Relaxed structures: Cmcm ScGe(001) on Pmc21 AlGaN2(010) [wurtzite (10-10)]

3 cells of ScGe(001) on 4 of AlGaN2(010), with [3-10] along [20-1]; the film is strained by +4.5% and +1.1% in the plane and −1.7% along its normal. The learned potential PET-MAD placed the film on the substrate, for up to three pairs of terminations. DFT then relaxed up to 6 Å on each side of the interface, with the rest of the substrate held and the rest of the film rigid, and the same atoms of each slab alone.

The interface (32 Al, 32 Ga, 21 Ge, 64 N and 21 Sc atoms), relaxed in r2SCAN+rVV10:
170
Lattice="6.2829 5.0877 0 -6.2829 5.0877 0 0 0 48" pbc="T T F"
N 0 1.965 7.409
N -3.141 7.053 7.409
N 0 7.053 7.409
N 3.142 7.053 7.409
Ga 0 0.17 7.622
Ga -3.142 5.258 7.622
Ga 0 5.258 7.622
Ga 3.141 5.258 7.622
Al -1.57 2.531 8.171
Al 1.572 2.531 8.171
Al -1.57 7.619 8.171
Al 1.572 7.619 8.171
N -4.712 4.422 8.277
N -1.57 4.422 8.277
N 1.571 4.422 8.277
N 4.713 4.422 8.277
N -1.571 1.895 10.013
N 1.57 1.895 10.013
N -1.571 6.983 10.013
N 1.57 6.983 10.013
Al -4.712 5.1 10.097
Al -1.571 5.1 10.097
Al 1.571 5.1 10.097
Al 4.712 5.1 10.097
Ga -0.001 2.53 10.941
N -3.142 4.499 10.922
N 0 4.499 10.922
N 3.141 4.499 10.922
Ga -3.142 7.618 10.941
Ga -0.001 7.618 10.941
Ga 3.141 7.618 10.941
N 0 9.587 10.922
Ga 0 0.002 12.78
N 0 1.963 12.809
Ga -3.142 5.09 12.78
Ga 0 5.09 12.78
Ga 3.142 5.09 12.78
N -3.142 7.051 12.809
N 0 7.051 12.809
N 3.142 7.051 12.809
Al -1.571 2.544 13.681
Al 1.571 2.544 13.681
N -4.712 4.433 13.719
N -1.571 4.433 13.719
N 1.571 4.433 13.719
N 4.712 4.433 13.719
Al -1.571 7.632 13.681
Al 1.571 7.632 13.681
N -1.571 1.889 15.446
N 1.571 1.889 15.446
N -1.571 6.976 15.446
N 1.571 6.977 15.446
Al -4.712 5.088 15.484
Al -1.571 5.088 15.484
Al 1.571 5.088 15.484
Al 4.712 5.088 15.484
Ga -3.142 2.546 16.385
Ga 0 2.546 16.385
Ga 3.142 2.546 16.385
N -3.142 4.507 16.356
N 0 4.507 16.356
N 3.142 4.507 16.356
Ga 0 7.634 16.385
N 0 9.595 16.356
Ga 0 0.002 18.215
N 0 1.963 18.244
Ga -3.142 5.09 18.215
Ga 0 5.09 18.215
Ga 3.142 5.09 18.215
N -3.142 7.051 18.244
N 0 7.051 18.244
N 3.142 7.051 18.244
Al -1.571 2.544 19.116
Al 1.571 2.544 19.116
Al -1.571 7.632 19.116
Al 1.571 7.632 19.116
N -4.712 4.433 19.154
N -1.571 4.433 19.154
N 1.571 4.433 19.154
N 4.712 4.433 19.154
N -1.571 1.889 20.881
N 1.571 1.889 20.881
Al -4.712 5.088 20.919
Al -1.571 5.088 20.919
Al 1.571 5.088 20.919
Al 4.712 5.088 20.919
N -1.571 6.976 20.881
N 1.571 6.977 20.881
Ga -3.142 2.546 21.82
Ga 0 2.546 21.82
Ga 3.142 2.546 21.82
N -3.142 4.507 21.791
N 0 4.507 21.791
N 3.142 4.507 21.791
Ga 0 7.634 21.82
N 0 9.595 21.791
Ga -3.132 5.088 23.638
Ga 6.273 5.087 23.638
N -0.003 1.963 23.656
Ga -0.006 5.09 23.67
Ga 3.147 5.09 23.67
N -0.007 7.045 23.681
N 3.148 7.045 23.681
N -3.138 7.051 23.656
Al -1.561 2.544 24.546
Al 1.571 2.578 24.486
N -4.712 4.409 24.524
Al -1.581 7.632 24.546
N -1.583 4.435 24.61
N 4.724 4.435 24.61
N 1.571 4.456 24.619
Al 1.571 7.606 24.555
N 1.571 1.893 26.199
Al -4.712 5.107 26.241
N -1.529 1.876 26.312
N -1.613 6.964 26.312
N 1.571 6.951 26.342
Al -1.635 5.073 26.409
Al 4.776 5.072 26.409
Al 1.571 5.063 26.451
Ga 0.06 2.512 27.227
Ga 3.081 2.512 27.228
Ga -3.107 2.557 27.234
Ga -0.035 7.645 27.234
N -3.248 4.528 27.261
N -0.059 4.478 27.288
N 3.2 4.478 27.288
N 0.106 9.616 27.261
Sc -4.712 4.368 28.955
Sc -0.46 4.375 29.349
Sc 3.599 4.375 29.35
Ge 1.569 2.114 29.367
Ge -0.546 7.143 29.552
Ge 3.684 7.143 29.552
Ge -2.671 3.9 31.21
Ge 1.57 3.87 31.224
Ge -0.471 8.988 31.21
Sc -0.5 1.567 31.307
Sc -2.644 6.655 31.307
Sc 1.569 6.675 31.321
Sc -0.53 4.333 33.144
Sc 3.67 4.333 33.144
Ge -0.533 7.152 33.139
Ge 3.671 7.152 33.139
Ge 1.569 2.026 33.153
Sc -4.713 4.344 33.153
Sc -0.527 1.599 34.983
Ge -2.618 3.894 34.983
Ge 1.571 3.894 34.983
Sc -2.621 6.686 34.983
Sc 1.568 6.686 34.983
Ge -0.523 8.982 34.983
Ge 1.569 2.071 36.822
Sc -4.71 4.373 36.809
Sc -0.522 4.373 36.809
Sc 3.667 4.373 36.809
Ge -0.525 7.158 36.822
Ge 3.664 7.158 36.822
Sc -0.523 1.666 38.72
Ge -2.617 3.925 38.672
Ge 1.572 3.925 38.672
Sc -2.617 6.754 38.72
Sc 1.571 6.754 38.72
Ge -0.522 9.013 38.672
Sc -4.709 4.338 40.448
Sc -0.52 4.338 40.448
Sc 3.668 4.338 40.448
Ge -2.612 2.355 40.64
Ge 1.576 2.355 40.64
Ge -0.518 7.442 40.64

The strained slab of Cmcm ScGe(001) alone (21 Ge and 21 Sc atoms), relaxed in r2SCAN+rVV10:
42
Lattice="6.2829 5.0877 0 -6.2829 5.0877 0 0 0 25.6" pbc="T T F"
Ge -2.62 2.364 7.095
Ge 1.569 2.364 7.095
Ge -0.525 7.452 7.095
Sc -4.715 4.335 7.31
Sc -0.526 4.335 7.31
Sc 3.662 4.335 7.31
Sc -0.527 1.64 9.054
Ge -2.621 3.899 9.092
Ge 1.568 3.899 9.092
Sc -2.621 6.727 9.054
Sc 1.568 6.727 9.054
Ge -0.527 8.987 9.092
Ge 1.567 2.073 10.949
Ge -0.528 7.161 10.949
Ge 3.661 7.161 10.949
Sc -4.715 4.372 10.96
Sc -0.527 4.372 10.96
Sc 3.662 4.372 10.96
Sc -0.529 1.609 12.802
Ge -2.621 3.904 12.802
Ge 1.568 3.904 12.802
Sc -2.624 6.696 12.802
Sc 1.565 6.696 12.802
Ge -0.526 8.992 12.802
Ge 1.566 2.08 14.641
Sc -4.713 4.383 14.628
Sc -0.525 4.383 14.628
Sc 3.664 4.383 14.628
Ge -0.528 7.168 14.641
Ge 3.661 7.168 14.641
Sc -0.526 1.676 16.539
Ge -2.619 3.935 16.491
Ge 1.569 3.935 16.491
Sc -2.62 6.763 16.539
Sc 1.568 6.763 16.539
Ge -0.525 9.023 16.491
Sc -4.712 4.348 18.267
Sc -0.523 4.348 18.267
Sc 3.666 4.348 18.267
Ge -2.615 2.365 18.459
Ge 1.574 2.365 18.459
Ge -0.521 7.452 18.459
